Relaxed structures from a DFT study of C on Si's site near the interface of nitrided SiO2 on 4H-SiC(11-20)

They can include metastable forms and reference structures, such as a clean host or a free molecule. Learned potentials proposed many of the starting structures, and made any amorphous part.

A periodic cell (C69H4N12O60Si106, charge +2), relaxed in r2SCAN:
251
Lattice="10.6618 0 0 0 10.0772 0 0.2082 1.0451 27.3764" pbc="T T T"
Si 2.648 0.158 0.484
C 2.724 2.092 0.567
Si 0.959 2.882 0.624
Si 8.082 0.392 0.734
Si 9.962 5.385 0.666
Si 6.229 7.753 0.7
C 6.335 9.64 0.692
Si 6.281 2.82 0.778
Si 4.602 5.201 0.78
Si 0.964 7.824 0.773
N 7.865 2.127 0.929
N 0.891 4.64 0.853
N 6.232 4.561 0.91
N 4.664 6.941 0.908
N 10.037 7.134 0.907
N 1.063 9.592 0.898
C 3.822 9.531 1.797
C 0.055 2.14 2.135
C 8.955 4.67 2.129
Si 0.16 0.274 2.197
Si 5.43 0.264 2.21
Si 3.569 2.633 2.22
Si 8.922 2.782 2.182
Si 1.83 5.246 2.208
Si 7.183 5.271 2.199
C 1.905 7.142 2.229
C 7.235 7.16 2.16
Si 3.687 7.679 2.166
Si 9.017 7.796 2.186
C 9.031 9.701 2.189
C 5.353 2.119 2.262
C 3.576 4.557 2.25
Si 8.092 0.257 3.739
Si 0.902 2.728 3.734
Si 9.846 5.289 3.729
Si 6.313 7.787 3.729
C 6.295 9.684 3.728
C 2.652 1.884 3.83
C 8.071 2.157 3.757
Si 6.282 2.777 3.769
C 0.958 4.618 3.758
C 6.292 4.663 3.76
Si 4.497 5.254 3.766
C 4.522 7.176 3.757
C 9.886 7.215 3.756
Si 1.031 7.816 3.774
C 1.17 9.786 3.804
C 2.504 0.374 4.118
C 3.471 9.786 5.101
Si 5.355 0.282 5.232
Si 0.062 0.273 5.338
C 0.041 2.144 5.299
C 5.389 2.155 5.292
Si 3.612 2.736 5.309
Si 8.931 2.781 5.298
C 3.599 4.623 5.286
C 8.948 4.668 5.273
Si 1.829 5.264 5.296
Si 7.171 5.295 5.292
C 1.844 7.161 5.304
C 7.189 7.188 5.271
Si 3.585 7.823 5.25
Si 8.969 7.803 5.288
C 8.966 9.694 5.271
Si 8.042 0.261 6.814
C 2.71 2.147 6.846
C 8.045 2.153 6.832
Si 0.934 2.782 6.839
Si 6.272 2.784 6.835
C 0.941 4.659 6.833
C 6.272 4.671 6.823
Si 4.492 5.295 6.82
Si 9.828 5.293 6.827
C 4.488 7.214 6.794
C 9.837 7.185 6.827
Si 0.948 7.795 6.839
Si 6.276 7.814 6.8
C 0.94 9.691 6.845
C 6.24 9.704 6.775
Si 2.683 0.276 6.854
C 7.161 7.194 8.337
C 3.611 9.699 8.34
Si 5.387 10.34 8.345
C 10.709 2.145 8.368
C 5.381 2.154 8.356
Si 3.611 2.784 8.387
Si 8.932 2.775 8.379
C 3.609 4.67 8.359
C 8.936 4.662 8.36
Si 1.83 5.292 8.374
Si 7.161 5.3 8.365
C 1.839 7.185 8.36
Si 3.614 7.808 8.361
Si 8.939 7.809 8.361
C 8.927 9.699 8.351
Si 10.702 10.332 8.396
C 8.043 2.149 9.914
C 2.712 2.15 9.917
Si 0.931 2.771 9.918
Si 6.267 2.781 9.901
C 0.938 4.657 9.901
C 6.274 4.668 9.896
Si 4.5 5.299 9.905
Si 9.82 5.289 9.909
C 4.508 7.194 9.896
C 9.835 7.185 9.888
Si 0.953 7.807 9.903
Si 6.286 7.816 9.886
C 0.943 9.697 9.924
C 6.273 9.703 9.87
Si 2.717 10.335 9.916
Si 8.05 10.335 9.908
C 10.706 2.142 11.448
C 5.383 2.162 11.423
C 3.619 4.67 11.434
C 8.926 4.654 11.45
Si 1.831 5.282 11.442
Si 7.15 5.301 11.446
C 1.848 7.187 11.417
C 7.177 7.196 11.411
Si 8.965 7.813 11.434
C 3.61 9.709 11.449
C 8.94 9.704 11.438
Si 5.4 10.339 11.417
Si 3.594 2.781 11.471
Si 8.919 2.762 11.475
Si 3.631 7.812 11.453
Si 10.718 10.325 11.492
C 6.293 9.705 12.948
C 8.023 2.139 13.045
C 2.671 2.159 13.042
Si 0.892 2.737 13.026
Si 6.252 2.786 12.989
C 0.934 4.639 12.983
C 6.267 4.674 13.015
Si 4.482 5.305 13.007
Si 9.842 5.296 12.972
C 4.552 7.187 13.01
C 9.889 7.184 12.958
Si 0.997 7.804 12.985
Si 6.321 7.811 12.98
Si 8.07 10.315 13.021
Si 2.708 10.353 13.014
C 0.951 9.691 13.079
N 2.018 7.119 14.238
N 10.576 2.016 14.329
N 5.226 2.153 14.256
N 3.491 4.637 14.31
N 7.325 7.149 14.271
N 9.015 9.59 14.342
Si 1.882 5.386 14.427
Si 5.355 10.468 14.384
Si 3.647 2.885 14.488
Si 7.24 5.389 14.478
Si 3.594 7.834 14.489
Si 8.936 7.828 14.452
C 3.655 9.7 14.483
Si 8.993 2.78 14.554
C 8.999 4.681 14.552
Si 10.605 10.343 14.582
H 3.148 10.054 15.392
O 6.368 10.121 15.577
O 0.917 5.168 15.735
H 8.408 2.275 15.814
O 6.454 4.929 15.805
O 9.646 7.121 15.751
Si 9.978 5.51 15.937
O 4.198 7.314 15.895
O 3.147 2.524 16.002
O 0.45 9.888 16.077
O 4.158 4.679 17.124
Si 5.741 5.045 17.24
Si 6.401 10.012 17.168
Si 3.338 3.321 17.43
O 9.53 5.054 17.416
Si 4.643 7.591 17.429
O 5.131 9.12 17.601
O 7.775 9.32 17.588
Si 0.536 9.963 17.721
O 6.415 1.41 17.771
O 5.849 6.565 17.762
O 0.387 1.439 18.104
O 1.896 3.575 18.078
O 6.415 3.993 18.251
O 1.961 9.429 18.264
O 3.421 7.322 18.444
O 4.227 2.502 18.517
O 10.084 9.13 18.563
Si 5.837 2.559 18.722
Si 0.939 2.65 19.003
Si 9.869 5.008 19.001
Si 8.531 9.266 19.012
O 0.434 6.027 19.319
Si 2.748 8.492 19.334
O 10.315 3.519 19.442
O 7.898 8.007 19.799
O 8.616 5.473 19.923
O 8.272 10.575 19.939
O 3.958 9.292 20.044
O 6.316 2.318 20.229
O 1.817 2.13 20.253
O 1.794 7.892 20.499
Si 0.67 6.769 20.744
Si 8.442 6.852 20.777
Si 7.214 1.186 20.963
O 9.911 7.382 21.244
Si 4.568 9.754 21.459
O 6.15 10.129 21.456
Si 2.346 1.798 21.724
O 3.735 1 21.841
O 1.052 5.687 21.899
O 7.476 6.62 22.046
O 8.064 1.93 22.133
O 1.156 0.942 22.436
O 4.311 8.552 22.514
O 2.64 3.126 22.614
O 9.703 4.079 22.656
O 7.018 4.197 22.935
Si 8.338 3.252 23.033
Si 0.203 5.124 23.159
Si 6.851 5.771 23.285
O 5.314 6.274 23.558
Si 4.943 7.85 23.813
O 10.203 6.332 23.982
Si 0.992 10.801 24.022
O 6.385 8.518 24.063
Si 2.308 3.337 24.177
O 1.222 4.512 24.254
O 10.108 10.685 24.413
O 1.847 9.517 24.48
O 8.576 2.769 24.579
O 7.696 5.961 24.673
O 1.628 2.003 24.799
O 8.899 8.239 25.034
O 3.596 3.661 25.097
Si 9.106 6.637 25.097
O 3.993 8.182 25.106
O 7.551 10.501 25.069
Si 8.89 1.313 25.181
Si 7.441 8.903 25.184
Si 2.826 9.133 25.693
O 3.357 10.498 26.491
Si 4.058 3.94 26.603
O 9.54 6.119 26.583
O 6.941 8.348 26.623
O 9.203 1.299 26.779
O 5.606 3.418 26.844
H 0.416 3.603 26.777
O 4.121 5.561 26.848
O 1.917 8.365 26.802
H 6.047 11.044 27.158

A periodic cell (C69H4N12O60Si106, charge -2), relaxed in r2SCAN:
251
Lattice="10.6618 0 0 0 10.0772 0 0.2082 1.0451 27.3764" pbc="T T T"
C 2.711 2.109 0.586
Si 2.615 0.165 0.695
Si 0.941 2.868 0.673
Si 9.943 5.369 0.701
Si 6.171 7.809 0.744
Si 7.99 0.387 0.781
Si 6.249 2.84 0.821
Si 4.565 5.268 0.82
Si 0.929 7.817 0.786
C 6.251 9.681 0.752
N 7.838 2.138 0.935
N 0.868 4.632 0.858
N 6.195 4.595 0.912
N 4.594 7.035 0.927
N 10.001 7.119 0.889
N 0.988 9.58 0.853
C 0.027 2.11 2.148
C 8.926 4.657 2.131
C 7.205 7.156 2.149
Si 0.109 0.23 2.206
Si 3.559 2.68 2.247
Si 8.906 2.766 2.209
C 3.562 4.593 2.249
Si 1.814 5.242 2.228
Si 7.157 5.274 2.215
C 1.872 7.126 2.219
Si 8.982 7.785 2.189
C 8.979 9.683 2.18
Si 5.325 0.257 2.271
C 5.336 2.135 2.277
Si 3.622 7.76 2.26
C 3.516 9.712 2.316
C 2.691 0.206 3.737
C 2.678 1.903 3.746
Si 0.917 2.689 3.744
Si 9.836 5.261 3.739
C 9.861 7.183 3.739
Si 6.298 7.786 3.736
C 1.126 9.738 3.748
C 6.287 9.674 3.739
Si 8.072 0.236 3.754
C 8.053 2.138 3.77
Si 6.266 2.76 3.792
C 0.942 4.594 3.757
C 6.281 4.65 3.767
Si 4.484 5.251 3.775
C 4.519 7.148 3.764
Si 0.999 7.811 3.76
C 3.508 9.738 5.097
Si 5.349 0.235 5.245
Si 3.6 7.816 5.25
Si 0.104 0.233 5.279
C 0.04 2.12 5.301
C 5.373 2.121 5.304
Si 3.587 2.688 5.286
Si 8.932 2.753 5.307
C 3.592 4.593 5.279
C 8.938 4.641 5.276
Si 1.829 5.252 5.282
Si 7.168 5.274 5.293
C 1.847 7.146 5.275
C 7.189 7.166 5.256
Si 8.964 7.794 5.277
C 8.979 9.678 5.258
C 2.702 2.121 6.836
C 8.037 2.127 6.842
Si 0.935 2.752 6.833
Si 6.259 2.755 6.834
C 0.945 4.635 6.822
C 6.269 4.642 6.822
Si 4.489 5.26 6.807
Si 9.834 5.274 6.812
C 4.499 7.177 6.783
C 9.846 7.161 6.802
Si 0.955 7.786 6.808
Si 6.283 7.797 6.791
C 0.946 9.67 6.829
C 6.259 9.68 6.779
Si 2.706 10.315 6.77
Si 8.052 10.306 6.799
Si 1.838 5.271 8.349
Si 7.171 5.279 8.343
C 1.85 7.162 8.33
C 7.177 7.168 8.318
Si 3.622 7.796 8.333
Si 8.951 7.794 8.327
C 3.612 9.68 8.308
C 8.941 9.678 8.341
Si 5.386 10.308 8.323
C 5.374 2.127 8.367
C 10.706 2.124 8.37
Si 3.601 2.754 8.366
Si 8.935 2.752 8.376
C 3.609 4.64 8.354
C 8.944 4.639 8.351
Si 10.718 10.309 8.365
C 2.709 2.127 9.918
C 8.039 2.128 9.917
Si 0.93 2.749 9.902
Si 6.268 2.757 9.891
C 0.946 4.636 9.89
C 6.285 4.645 9.887
Si 4.509 5.278 9.875
Si 9.833 5.267 9.881
C 4.524 7.17 9.87
C 9.852 7.163 9.859
Si 0.969 7.793 9.865
Si 6.296 7.798 9.851
C 0.956 9.678 9.909
C 6.285 9.682 9.861
Si 2.727 10.304 9.871
Si 8.061 10.313 9.883
C 5.384 2.141 11.427
C 10.706 2.12 11.447
Si 3.6 2.759 11.447
C 8.936 4.634 11.436
C 3.635 4.651 11.422
Si 1.849 5.265 11.404
Si 7.166 5.281 11.413
C 1.865 7.169 11.389
C 7.194 7.178 11.385
Si 3.643 7.797 11.405
Si 8.983 7.797 11.391
C 3.626 9.691 11.425
C 8.956 9.686 11.422
Si 5.412 10.318 11.389
Si 8.924 2.743 11.453
Si 10.73 10.299 11.452
Si 9.861 5.277 12.932
C 9.907 7.163 12.931
Si 1.011 7.786 12.938
Si 6.339 7.795 12.939
C 6.312 9.687 12.935
C 2.673 2.136 13.037
C 8.026 2.116 13.043
Si 0.9 2.716 12.999
Si 6.258 2.766 12.969
C 0.948 4.62 12.964
C 6.281 4.655 13.006
Si 4.498 5.282 12.971
C 4.573 7.167 12.986
Si 2.723 10.331 12.973
Si 8.086 10.289 12.983
C 0.972 9.672 13.068
N 2.031 7.102 14.218
N 10.589 2 14.33
N 5.237 2.139 14.265
N 3.511 4.623 14.306
N 7.34 7.134 14.254
N 9.03 9.574 14.338
Si 5.362 10.449 14.341
Si 3.653 2.869 14.448
Si 1.899 5.367 14.384
Si 7.26 5.377 14.436
Si 3.608 7.814 14.439
Si 8.956 7.812 14.398
Si 9.002 2.755 14.523
C 9.015 4.66 14.532
C 3.67 9.677 14.457
Si 10.617 10.323 14.541
H 3.153 10.031 15.359
O 6.354 10.114 15.574
O 0.94 5.156 15.72
O 9.658 7.108 15.726
H 8.428 2.272 15.803
O 6.485 4.937 15.8
Si 9.997 5.499 15.882
O 4.191 7.317 15.889
O 3.148 2.521 15.992
O 0.455 9.9 16.084
O 4.163 4.68 17.129
Si 6.398 10.011 17.146
Si 5.749 5.049 17.206
Si 3.342 3.317 17.397
O 9.559 5.066 17.394
Si 4.64 7.592 17.405
O 5.143 9.114 17.625
O 7.776 9.331 17.59
Si 0.537 9.976 17.706
O 6.421 1.398 17.785
O 5.838 6.561 17.766
O 0.397 1.444 18.141
O 1.917 3.574 18.098
O 6.413 3.997 18.239
O 1.958 9.446 18.283
O 4.226 2.5 18.502
O 3.427 7.338 18.451
O 10.085 9.152 18.575
Si 5.834 2.564 18.703
Si 0.951 2.664 19.021
Si 9.884 5.03 18.967
Si 8.529 9.284 19.006
O 0.445 6.048 19.312
Si 2.755 8.507 19.336
O 10.327 3.547 19.442
O 7.892 8.028 19.801
O 8.629 5.497 19.895
O 8.266 10.588 19.948
O 3.956 9.301 20.071
O 6.308 2.336 20.219
O 1.793 2.164 20.308
O 1.799 7.904 20.503
Si 0.666 6.788 20.738
Si 8.438 6.863 20.766
Si 7.207 1.212 20.961
O 9.905 7.406 21.227
Si 4.56 9.779 21.485
O 6.143 10.16 21.465
O 3.736 1.038 21.84
Si 2.34 1.835 21.778
O 1.035 5.714 21.9
O 7.469 6.617 22.026
O 8.061 1.97 22.116
O 1.177 0.973 22.516
O 4.307 8.59 22.551
O 2.652 3.164 22.655
O 9.693 4.114 22.655
O 7.011 4.218 22.943
Si 8.335 3.275 23.048
Si 0.183 5.166 23.173
Si 6.843 5.798 23.296
O 5.304 6.308 23.548
Si 4.944 7.885 23.859
O 10.167 6.377 23.97
O 6.405 8.52 24.053
Si 1.035 10.855 24.121
Si 2.322 3.409 24.226
O 1.22 4.575 24.25
O 10.148 10.712 24.484
O 8.597 2.778 24.571
O 1.966 9.632 24.569
O 7.691 5.983 24.668
O 1.63 2.092 24.852
O 7.557 10.521 24.981
O 3.609 3.749 25.114
Si 9.096 6.659 25.136
O 8.877 8.258 25.07
Si 8.888 1.325 25.22
O 4.023 8.229 25.153
Si 7.421 8.938 25.215
Si 2.876 9.175 25.834
O 9.536 6.104 26.581
O 6.87 8.423 26.628
Si 4.034 3.981 26.665
O 3.423 10.46 26.72
O 9.116 1.294 26.803
H 0.413 3.6 26.807
O 1.875 8.347 26.791
O 5.588 3.463 26.853
O 4.097 5.613 26.867
H 5.947 11.082 27.226

A periodic cell (C69H4N12O60Si106, charge +1, net moment 1 μB), relaxed in HSE06:
251
Lattice="10.6618 0 0 0 10.0772 0 0.2082 1.0451 27.3764" pbc="T T T"
Si 2.655 0.136 0.53
C 2.726 2.08 0.598
Si 8.099 0.379 0.741
Si 0.967 2.873 0.656
Si 9.97 5.378 0.69
Si 6.242 7.757 0.722
C 6.394 9.64 0.707
Si 6.282 2.803 0.807
Si 4.615 5.193 0.813
Si 0.969 7.819 0.797
N 7.87 2.117 0.949
N 6.239 4.544 0.934
N 0.894 4.63 0.876
N 4.681 6.93 0.934
N 10.045 7.123 0.929
N 1.057 9.581 0.918
C 3.806 9.521 1.836
C 8.96 4.661 2.145
Si 5.443 0.229 2.186
Si 0.168 0.264 2.218
C 0.057 2.131 2.155
Si 3.575 2.613 2.247
Si 8.923 2.771 2.199
Si 1.836 5.237 2.228
Si 7.187 5.262 2.218
C 1.914 7.129 2.243
C 7.245 7.151 2.177
Si 3.693 7.685 2.178
Si 9.025 7.79 2.205
C 9.045 9.694 2.204
C 5.355 2.096 2.277
C 3.579 4.544 2.272
Si 8.09 0.248 3.744
Si 9.852 5.283 3.74
Si 6.316 7.782 3.739
C 6.296 9.676 3.734
C 8.071 2.149 3.769
Si 0.903 2.72 3.75
Si 6.281 2.764 3.776
C 0.961 4.611 3.772
C 6.294 4.654 3.773
Si 4.5 5.249 3.779
C 4.526 7.168 3.77
C 9.895 7.21 3.77
Si 1.04 7.81 3.784
C 1.182 9.786 3.823
C 2.647 1.872 3.853
C 2.493 0.377 4.156
C 3.464 9.787 5.111
Si 5.355 0.275 5.23
Si 0.061 0.27 5.347
C 5.387 2.15 5.298
C 10.698 2.141 5.308
Si 3.61 2.728 5.32
Si 8.929 2.775 5.307
C 3.6 4.617 5.295
C 8.948 4.663 5.28
Si 1.832 5.26 5.305
Si 7.172 5.289 5.3
C 1.848 7.155 5.312
C 7.193 7.181 5.278
Si 3.587 7.822 5.257
Si 8.971 7.799 5.295
C 8.967 9.69 5.276
C 8.04 2.149 6.835
Si 0.932 2.777 6.844
Si 6.269 2.777 6.838
C 0.94 4.655 6.837
C 6.271 4.667 6.828
Si 4.492 5.291 6.824
Si 9.829 5.289 6.83
C 4.491 7.211 6.797
C 9.84 7.181 6.83
Si 0.949 7.793 6.841
Si 6.277 7.811 6.802
C 6.238 9.701 6.776
Si 8.039 10.333 6.813
Si 2.68 0.274 6.855
C 2.707 2.146 6.853
C 0.938 9.688 6.851
C 7.163 7.19 8.335
C 3.61 9.697 8.338
Si 5.384 10.336 8.342
C 10.705 2.141 8.366
C 5.375 2.151 8.355
Si 3.605 2.779 8.387
Si 8.929 2.77 8.378
C 3.607 4.668 8.36
C 8.934 4.658 8.358
Si 1.83 5.289 8.372
Si 7.16 5.297 8.364
C 1.841 7.182 8.358
Si 3.613 7.806 8.359
Si 8.939 7.807 8.359
C 8.924 9.697 8.351
Si 10.7 10.327 8.393
C 2.707 2.148 9.914
C 8.037 2.147 9.908
Si 0.927 2.766 9.911
Si 6.264 2.777 9.894
C 0.935 4.654 9.895
C 6.271 4.665 9.892
Si 4.499 5.296 9.898
Si 9.82 5.286 9.902
C 4.51 7.192 9.89
C 9.837 7.182 9.881
Si 0.952 7.804 9.894
Si 6.284 7.814 9.879
C 0.941 9.695 9.921
C 6.271 9.701 9.866
Si 2.715 10.331 9.907
Si 8.046 10.331 9.9
C 10.699 2.139 11.436
C 5.377 2.159 11.414
C 3.617 4.669 11.425
C 8.921 4.651 11.438
Si 1.832 5.278 11.428
Si 7.15 5.298 11.434
C 1.85 7.185 11.404
C 7.178 7.194 11.399
Si 3.63 7.809 11.441
Si 8.963 7.811 11.42
C 3.609 9.706 11.438
C 8.937 9.702 11.43
Si 5.396 10.336 11.406
Si 3.59 2.777 11.46
Si 8.916 2.757 11.463
Si 10.713 10.32 11.48
C 9.891 7.181 12.94
C 6.293 9.703 12.937
C 8.016 2.137 13.03
C 2.663 2.155 13.029
Si 0.887 2.731 13.005
Si 6.248 2.782 12.971
C 0.928 4.634 12.963
C 6.264 4.672 13.003
Si 4.479 5.301 12.988
Si 9.843 5.295 12.951
C 4.555 7.183 12.996
Si 0.996 7.8 12.961
Si 6.32 7.808 12.96
Si 2.704 10.349 12.993
Si 8.07 10.31 13.003
C 0.949 9.688 13.067
N 5.219 2.151 14.236
N 2.018 7.114 14.213
N 7.328 7.147 14.247
N 10.569 2.012 14.307
N 3.487 4.635 14.291
N 9.012 9.588 14.329
Si 1.881 5.383 14.395
Si 8.936 7.827 14.418
Si 5.346 10.467 14.361
Si 8.991 2.778 14.526
Si 3.643 2.885 14.461
C 8.999 4.681 14.532
Si 7.243 5.392 14.452
Si 3.589 7.832 14.463
C 3.65 9.697 14.461
Si 10.597 10.34 14.56
H 3.139 10.052 15.365
O 6.342 10.127 15.572
O 0.916 5.173 15.706
O 9.643 7.123 15.722
H 8.412 2.283 15.791
O 6.462 4.946 15.789
Si 9.98 5.517 15.904
O 4.174 7.327 15.885
O 3.151 2.534 15.984
O 0.442 9.911 16.07
O 4.159 4.686 17.104
Si 5.738 5.057 17.212
Si 6.376 10.017 17.157
Si 3.34 3.33 17.405
O 9.547 5.082 17.396
Si 4.626 7.596 17.411
O 5.11 9.124 17.595
O 7.74 9.323 17.599
O 5.833 6.573 17.743
Si 0.531 9.971 17.709
O 6.402 1.413 17.763
O 0.42 1.441 18.119
O 1.905 3.581 18.069
O 6.411 4.004 18.224
O 1.938 9.405 18.267
O 3.417 7.321 18.441
O 4.226 2.517 18.496
O 10.06 9.161 18.544
Si 5.832 2.575 18.7
Si 0.948 2.669 19.001
Si 9.873 5.023 18.977
Si 8.516 9.287 19.007
O 0.443 6.021 19.327
Si 2.739 8.482 19.333
O 10.309 3.53 19.408
O 7.908 8.028 19.811
O 8.621 5.494 19.895
O 8.26 10.596 19.935
O 3.942 9.283 20.048
O 6.313 2.343 20.207
O 1.805 2.188 20.279
O 1.798 7.876 20.504
Si 0.671 6.758 20.752
Si 8.447 6.859 20.768
Si 7.202 1.214 20.949
O 9.915 7.375 21.244
O 6.138 10.159 21.433
Si 4.562 9.769 21.45
Si 2.348 1.824 21.737
O 3.731 1.017 21.812
O 1.043 5.683 21.912
O 7.48 6.616 22.033
O 8.045 1.961 22.118
O 1.169 0.957 22.447
O 4.326 8.582 22.522
O 2.667 3.131 22.644
O 9.689 4.095 22.678
Si 8.323 3.264 23.043
O 7.009 4.215 22.95
Si 0.197 5.129 23.177
Si 6.857 5.793 23.289
O 5.324 6.308 23.556
Si 4.947 7.88 23.826
O 10.213 6.34 24.004
Si 0.992 10.811 24.032
O 6.389 8.54 24.084
Si 2.315 3.343 24.202
O 1.22 4.509 24.257
O 10.104 10.706 24.404
O 1.834 9.526 24.496
O 8.557 2.763 24.576
O 7.708 5.979 24.668
O 1.625 2.011 24.804
O 3.587 3.671 25.135
Si 9.115 6.646 25.119
O 3.982 8.206 25.102
O 8.901 8.244 25.055
O 7.564 10.5 25.102
Si 8.896 1.321 25.2
Si 7.443 8.907 25.216
Si 2.815 9.149 25.714
O 3.34 10.504 26.507
Si 4.058 3.934 26.645
O 9.549 6.124 26.598
O 6.935 8.338 26.638
O 9.234 1.333 26.784
H 0.433 3.6 26.802
O 1.912 8.37 26.814
O 5.606 3.413 26.868
O 4.13 5.553 26.883
H 6.085 11.043 27.185
